Relaxed structures from a DFT study of the reaction SiH2* → Si* + H2(g) (elimination from an adsorbed fragment; the group's H leaves with one of its own H atoms) bridging neighbouring atoms of two dimers in one row (Ge and Ge) on otherwise clean Ge(001)-2×1

They can include metastable forms and reference structures, such as a clean host or a free molecule. Learned potentials proposed many of the starting structures, and made any amorphous part.

A slab (Ge112H32Si), relaxed in r2SCAN+rVV10 with the first 64 atoms held:
145
Lattice="16.001 0 0 0 16.001 0 0 0 25" pbc="T T F"
H 2 0.829 6
H 6 0.829 6
H 10.001 0.829 6
H 14.001 0.829 6
H 2 3.171 6
H 6 3.171 6
H 10.001 3.171 6
H 14.001 3.171 6
H 2 4.829 6
H 6 4.829 6
H 10.001 4.829 6
H 14.001 4.829 6
H 2 7.171 6
H 6 7.171 6
H 10.001 7.171 6
H 14.001 7.171 6
H 2 8.83 6
H 6 8.83 6
H 10.001 8.83 6
H 14.001 8.83 6
H 2 11.172 6
H 6 11.172 6
H 10.001 11.172 6
H 14.001 11.172 6
H 2 12.83 6
H 6 12.83 6
H 10.001 12.83 6
H 14.001 12.83 6
H 2 15.172 6
H 6 15.172 6
H 10.001 15.172 6
H 14.001 15.172 6
Ge 2 2 7
Ge 6 2 7
Ge 10.001 2 7
Ge 14.001 2 7
Ge 2 6 7
Ge 6 6 7
Ge 10.001 6 7
Ge 14.001 6 7
Ge 2 10.001 7
Ge 6 10.001 7
Ge 10.001 10.001 7
Ge 14.001 10.001 7
Ge 2 14.001 7
Ge 6 14.001 7
Ge 10.001 14.001 7
Ge 14.001 14.001 7
Ge 0 2 8.414
Ge 4 2 8.414
Ge 8.001 2 8.414
Ge 12.001 2 8.414
Ge 0 6 8.414
Ge 4 6 8.414
Ge 8.001 6 8.414
Ge 12.001 6 8.414
Ge 0 10.001 8.414
Ge 4 10.001 8.414
Ge 8.001 10.001 8.414
Ge 12.001 10.001 8.414
Ge 0 14.001 8.414
Ge 4 14.001 8.414
Ge 8.001 14.001 8.414
Ge 12.001 14.001 8.414
Ge 15.938 0.001 9.823
Ge 4.065 4.002 9.829
Ge 7.985 4.006 9.831
Ge 12.051 4.007 9.836
Ge 15.985 4 9.823
Ge 3.99 7.989 9.805
Ge 7.946 8.001 9.819
Ge 12.022 7.994 9.817
Ge 15.939 7.999 9.819
Ge 4.051 12.01 9.808
Ge 7.992 12.001 9.824
Ge 12.069 12.004 9.82
Ge 15.993 12.004 9.819
Ge 4.027 15.995 9.838
Ge 7.946 15.999 9.836
Ge 12.001 15.999 9.838
Ge 2.03 3.998 11.144
Ge 1.963 8 11.147
Ge 9.983 8.009 11.139
Ge 2.034 12.003 11.142
Ge 10.042 12.042 11.144
Ge 1.97 15.998 11.144
Ge 10.018 4.02 11.177
Ge 9.962 15.983 11.188
Ge 13.97 0.002 11.327
Ge 6.034 3.991 11.345
Ge 14.028 3.996 11.329
Ge 5.949 7.968 11.275
Ge 13.977 8.002 11.322
Ge 6.012 12.031 11.293
Ge 14.041 12.016 11.317
Ge 5.989 15.973 11.359
Ge 1.998 1.998 12.532
Ge 1.991 5.998 12.533
Ge 2.024 10.003 12.531
Ge 10.099 10.02 12.491
Ge 2.003 13.999 12.539
Ge 9.997 2.011 12.552
Ge 9.962 6.046 12.577
Ge 9.963 13.987 12.604
Ge 5.927 9.988 12.651
Ge 5.999 1.986 12.805
Ge 13.994 2 12.795
Ge 5.971 6.009 12.795
Ge 14.006 5.999 12.781
Ge 14.038 10.011 12.761
Ge 6.041 13.971 12.848
Ge 13.993 14.009 12.789
Ge 8.059 9.958 13.824
Ge 8.083 1.828 14.15
Ge 0.083 1.869 14.126
Ge 3.905 2.118 14.13
Ge 11.907 2.123 14.141
Ge 3.894 5.867 14.134
Ge 11.918 5.869 14.126
Ge 0.082 6.133 14.132
Ge 0.107 9.884 14.11
Ge 3.941 10.124 14.13
Ge 11.977 10.197 14.113
Ge 3.921 13.856 14.131
Ge 11.92 13.858 14.141
Ge 0.082 14.131 14.125
Ge 8.035 6.104 14.189
Ge 8.124 13.964 14.247
Ge 0.979 3.999 14.915
Ge 3.014 8.005 14.915
Ge 11.171 8.048 14.905
Ge 0.998 12.009 14.915
Ge 3.012 15.984 14.915
Ge 11.01 15.983 14.916
Ge 8.983 3.96 14.965
Ge 8.931 11.849 15.392
Ge 8.738 8.145 15.497
Ge 3.369 3.991 15.745
Ge 11.386 4.003 15.749
Ge 0.614 8.017 15.735
Ge 3.397 11.989 15.748
Ge 0.621 15.999 15.738
Ge 11.462 11.993 15.78
Ge 8.64 15.95 15.755
Si 7.436 10.142 16.215
